Relaxed surfaces of CaIrO3 (Cmcm)

Miller indices refer to the conventional cell with roughly a = 3.1 Å, b = 9.9 Å, c = 7.3 Å. A slab's termination, or an adsorbate's site, needn't be the most stable one. Unless it was free, the lattice is the bulk crystal's, which may come from another functional.

A (011) slab (16 Ca, 16 Ir and 48 O atoms), relaxed in r2SCAN:
80
Lattice="3.1703 0 0 0 24.3903 0 0 0 25.8428" pbc="T T F"
O 0 6.438 7.609
O 1.585 8.916 7.556
O 0 18.633 7.609
O 1.585 21.112 7.556
O 1.585 0.052 7.963
O 1.585 12.247 7.963
Ir 0 1.157 8.502
Ir 1.585 7.312 8.479
Ca 0 10.305 8.482
Ir 0 13.352 8.502
Ir 1.585 19.507 8.479
Ca 0 22.5 8.482
O 1.585 2.486 8.792
Ca 0 4.257 8.78
O 1.585 14.681 8.792
Ca 0 16.452 8.78
O 1.585 5.663 9.622
O 0 8.073 9.552
O 1.585 17.858 9.622
O 0 20.268 9.552
O 1.585 10.567 10.318
O 1.585 22.762 10.318
O 0 0.901 10.434
O 0 13.096 10.434
O 0 3.96 11.097
O 0 16.155 11.097
Ca 1.585 8.219 11.409
Ir 0 11.348 11.354
Ca 1.585 20.414 11.409
Ir 0 23.543 11.354
Ca 1.585 2.183 11.564
Ir 1.585 5.182 11.559
Ca 1.585 14.378 11.564
Ir 1.585 17.377 11.559
O 0 6.391 11.966
O 0 18.586 11.966
O 0 9.648 12.358
O 1.585 12.115 12.415
O 0 21.843 12.358
O 1.585 24.31 12.415
O 0 2.252 13.433
O 0 14.447 13.433
O 1.585 4.725 13.485
O 1.585 16.92 13.485
O 1.585 7.975 13.856
O 1.585 20.17 13.856
Ir 0 9.187 14.273
Ca 0 12.181 14.27
Ir 0 21.382 14.273
Ca 0 24.376 14.27
Ca 0 6.15 14.415
Ca 0 18.345 14.415
Ir 1.585 3.027 14.489
Ir 1.585 15.222 14.489
O 1.585 10.41 14.738
O 1.585 22.606 14.738
O 1.585 1.287 15.41
O 1.585 13.482 15.41
O 0 3.802 15.531
O 0 15.997 15.531
O 0 8.706 16.214
O 0 20.901 16.214
O 1.585 6.3 16.287
O 1.585 18.495 16.287
O 0 11.89 17.034
O 0 24.085 17.034
Ca 1.585 10.119 17.052
Ca 1.585 22.314 17.052
Ir 1.585 1.024 17.337
Ir 1.585 13.219 17.337
Ca 1.585 4.063 17.356
Ir 0 7.063 17.357
Ca 1.585 16.258 17.356
Ir 0 19.259 17.357
O 0 2.138 17.874
O 0 14.333 17.874
O 1.585 7.938 18.23
O 1.585 20.133 18.23
O 0 5.471 18.29
O 0 17.666 18.29

A (130) slab (20 Ca, 20 Ir and 60 O atoms), relaxed in r2SCAN:
100
Lattice="6.8203 0 0 0 14.5759 0 0 0 25.2693" pbc="T T F"
O 4.153 1.822 7.488
O 4.153 9.11 7.488
Ca 1.765 1.822 7.6
Ca 1.765 9.11 7.6
O 6.565 0.34 7.798
O 6.565 3.304 7.798
O 6.565 7.628 7.798
O 6.565 10.592 7.798
Ir 4.703 0.047 8.134
Ir 4.703 3.597 8.134
Ir 4.703 7.335 8.134
Ir 4.703 10.885 8.134
O 2.66 3.935 8.364
O 2.66 6.997 8.364
O 2.66 11.223 8.364
O 2.66 14.285 8.364
Ca 0.766 5.466 8.48
Ca 0.766 12.754 8.48
O 5.21 5.466 8.664
O 5.21 12.754 8.664
Ca 6.381 1.822 9.805
Ca 6.381 9.11 9.805
O 1.864 1.822 9.852
O 1.864 9.11 9.852
O 4.373 0.344 10.072
O 4.373 3.3 10.072
O 4.373 7.632 10.072
O 4.373 10.588 10.072
Ir 2.41 3.653 10.362
Ir 2.41 7.279 10.362
Ir 2.41 10.941 10.362
Ir 2.41 14.567 10.362
O 0.437 4.006 10.646
O 0.437 6.926 10.646
O 0.437 11.294 10.646
O 0.437 14.214 10.646
O 2.978 5.466 10.876
Ca 5.331 5.466 10.929
O 2.978 12.754 10.876
Ca 5.331 12.754 10.929
Ca 4.114 1.822 12.098
O 6.455 1.822 12.108
Ca 4.114 9.11 12.098
O 6.455 9.11 12.108
O 2.182 0.356 12.378
O 2.182 3.288 12.378
O 2.182 7.644 12.378
O 2.182 10.576 12.378
Ir 0.19 0.001 12.637
Ir 0.19 3.643 12.637
Ir 0.19 7.289 12.637
Ir 0.19 10.931 12.637
O 5.017 3.995 12.891
O 5.017 6.937 12.891
O 5.017 11.283 12.891
O 5.017 14.225 12.891
O 0.754 5.466 13.166
Ca 3.084 5.466 13.17
O 0.754 12.754 13.166
Ca 3.084 12.754 13.17
Ca 1.869 1.822 14.349
Ca 1.869 9.11 14.349
O 4.224 1.822 14.399
O 4.224 9.11 14.399
O 6.757 0.377 14.62
O 6.757 3.267 14.62
O 6.757 7.665 14.62
O 6.757 10.555 14.62
Ir 4.792 0.01 14.91
Ir 4.792 3.634 14.91
Ir 4.792 7.298 14.91
Ir 4.792 10.922 14.91
O 2.83 3.985 15.2
O 2.83 6.946 15.2
O 2.83 11.273 15.2
O 2.83 14.234 15.2
O 5.336 5.466 15.442
O 5.336 12.754 15.442
Ca 0.81 5.466 15.465
Ca 0.81 12.754 15.465
O 1.976 1.822 16.617
O 1.976 9.11 16.617
Ca 6.436 1.822 16.808
Ca 6.436 9.11 16.808
O 4.532 0.302 16.908
O 4.532 3.342 16.908
O 4.532 7.59 16.908
O 4.532 10.63 16.908
Ir 2.503 3.692 17.136
Ir 2.503 7.24 17.136
Ir 2.503 10.98 17.136
Ir 2.503 14.528 17.136
O 0.631 3.97 17.467
O 0.631 6.962 17.467
O 0.631 11.258 17.467
O 0.631 14.25 17.467
Ca 5.432 5.466 17.677
Ca 5.432 12.754 17.677
O 3.021 5.466 17.786
O 3.021 12.754 17.786

A (023) slab (20 Ca, 20 Ir and 60 O atoms, net moment 0.7 μB), relaxed in r2SCAN with the first 48 atoms held:
100
Lattice="3.1703 0 0 0 32.7554 0 0 0 28.4083" pbc="T T F"
O 0 0.776 11.85
O 0 5.711 11.861
O 1.585 13.912 11.857
O 1.585 17.154 11.85
O 1.585 22.089 11.861
O 0 30.29 11.857
Ca 0 9.661 12.196
Ca 1.585 26.039 12.196
Ir 1.585 6.649 12.735
Ir 0 23.027 12.735
Ca 0 3.632 13.269
Ca 1.585 20.01 13.269
O 0 7.58 13.613
O 0 12.526 13.619
O 0 15.765 13.601
O 1.585 23.958 13.613
O 1.585 28.903 13.619
O 1.585 32.143 13.601
Ir 0 0.65 13.821
Ir 1.585 17.028 13.821
O 1.585 1.913 14.032
O 1.585 5.154 14.026
O 1.585 10.089 14.037
O 0 18.29 14.032
O 0 21.532 14.026
O 0 26.467 14.037
Ca 1.585 14.04 14.372
Ca 0 30.417 14.372
Ir 0 11.027 14.911
Ir 1.585 27.405 14.911
Ca 1.585 8.01 15.445
Ca 0 24.388 15.445
O 0 0.526 15.795
O 0 3.765 15.777
O 1.585 11.958 15.789
O 1.585 16.904 15.795
O 1.585 20.143 15.777
O 0 28.336 15.789
Ir 1.585 5.028 15.996
Ir 0 21.406 15.996
O 0 6.291 16.208
O 0 9.532 16.201
O 0 14.468 16.212
O 1.585 22.669 16.208
O 1.585 25.91 16.201
O 1.585 30.845 16.212
Ca 1.585 2.04 16.547
Ca 0 18.418 16.547
O 0 29.405 7.667
Ir 1.585 30.356 8.455
Ca 0 27.429 9.1
O 1.585 23.239 9.187
O 0 31.382 9.163
O 1.585 20.019 9.299
Ir 0 24.418 9.504
O 1.585 25.779 9.556
O 1.585 1.477 9.743
O 1.585 28.926 9.734
O 0 17.588 9.758
Ca 0 21.503 10.043
Ir 1.585 18.594 10.473
Ir 0 2.26 10.65
Ca 1.585 32.031 10.937
O 1.585 11.379 11.317
Ca 0 15.624 11.309
O 0 19.517 11.418
O 1.585 3.184 11.452
O 0 24.552 11.462
O 0 27.703 11.458
O 1.585 8.113 11.594
Ir 0 12.554 11.673
Ir 1.585 29.004 11.68
Ir 1.585 15.419 17.144
Ir 0 31.801 17.11
Ca 1.585 28.798 17.521
Ca 0 12.501 17.611
O 0 16.411 17.889
O 1.585 0 18.001
O 1.585 4.94 17.986
O 0 21.2 17.966
O 1.585 8.201 18.092
O 0 24.495 18.074
Ir 0 9.569 18.155
Ir 1.585 25.8 18.2
O 1.585 14.009 18.336
O 0 27.085 18.286
O 0 2.564 18.407
Ca 1.585 22.709 18.434
O 0 30.278 18.352
Ca 0 6.463 18.525
O 1.585 10.763 18.467
Ir 1.585 3.487 19.35
Ca 0 0.56 19.792
O 0 4.489 20.075
O 1.585 25.75 20.162
O 1.585 29.015 20.202
Ir 0 30.373 20.298
O 1.585 2.067 20.528
Ca 0 27.28 20.502
O 1.585 31.555 20.649

A (131) slab (20 Ca, 20 Ir and 60 O atoms), relaxed in r2SCAN with the first 38 atoms held:
100
Lattice="6.8203 0 0 -2.3992 15.2681 0 0 0 25.3165" pbc="T T F"
Ir 4.799 0.771 10.922
Ir 0.189 8.405 10.922
O 2.813 1.037 11.298
O 5.024 8.671 11.298
O -0.038 4.692 11.849
O 2.173 12.326 11.849
Ca 0.846 2.34 12.016
O 5.349 2.353 11.976
Ir 4.799 4.253 12.008
O 4.251 6.149 12.041
Ca 1.928 6.164 11.995
O 0.74 9.987 11.976
Ca 3.057 9.974 12.016
Ir 0.189 11.887 12.008
O -0.358 13.783 12.041
Ca 4.138 13.798 11.995
O 2.813 3.82 12.166
O -1.797 11.454 12.166
O -0.038 7.458 12.711
O 2.173 15.092 12.711
Ir 2.589 0.095 13.092
Ir 4.799 7.729 13.092
O 0.603 0.36 13.467
O 2.813 7.995 13.467
O 4.572 4.015 14.019
O -0.038 11.649 14.019
O 3.139 1.676 14.145
O 5.349 9.31 14.145
Ca 5.456 1.663 14.186
Ir 2.589 3.576 14.177
Ca -0.283 5.487 14.164
O 2.041 5.473 14.211
Ca 0.846 9.298 14.186
Ir 4.799 11.21 14.177
Ca 1.928 13.121 14.164
O 4.251 13.107 14.211
O 0.603 3.144 14.335
O 2.813 10.778 14.335
O 3.124 3.761 7.536
O -1.486 11.395 7.536
O 4.426 6.053 7.568
O 1.929 7.45 7.623
O -0.184 13.687 7.568
O 4.139 15.084 7.623
Ir 2.554 5.56 7.747
Ca -0.444 7.455 7.724
Ir -2.056 13.194 7.747
Ca 1.767 15.089 7.724
Ca 5.343 3.925 7.769
O 0.515 5.137 7.819
Ca 0.733 11.559 7.769
O 2.726 12.771 7.819
O 2.122 1.078 8.396
O 4.333 8.712 8.396
Ir 0.287 1.323 8.737
Ir 2.498 8.957 8.737
O 5.049 1.674 9.034
O 0.44 9.308 9.034
Ca 3.055 2.911 9.688
O 2.193 5.324 9.664
Ca -1.555 10.545 9.688
O 4.404 12.958 9.664
O 0.757 2.972 9.811
Ir 0.23 4.891 9.839
O 2.968 10.606 9.811
Ir 2.44 12.525 9.839
O -0.306 6.803 9.862
Ca 4.215 6.81 9.869
Ca -0.395 14.444 9.869
O 1.904 14.437 9.862
O 5.053 4.486 10
O 0.443 12.12 10
O -0.074 0.531 10.536
O 2.137 8.165 10.536
O 4.624 6.828 14.942
O 0.014 14.462 14.942
Ir 2.638 7.066 15.289
Ir -1.972 14.7 15.289
O 0.647 7.137 15.759
O 2.857 14.772 15.759
O 2.318 3.256 16.177
O 4.528 10.89 16.177
Ca 3.26 1.032 16.335
Ir 0.296 2.785 16.276
Ca 4.191 4.514 16.332
Ca -1.35 8.666 16.335
Ir 2.507 10.419 16.276
Ca -0.419 12.148 16.332
O 0.892 0.981 16.38
O -0.314 4.753 16.38
O 3.102 8.615 16.38
O 1.897 12.387 16.38
O 5.19 2.412 16.473
O 0.58 10.046 16.473
O 2.529 6.116 17.037
O -2.08 13.75 17.037
Ir 0.701 5.952 17.427
Ir 2.912 13.586 17.427
O 0.166 6.126 19.031
O 2.377 13.759 19.032
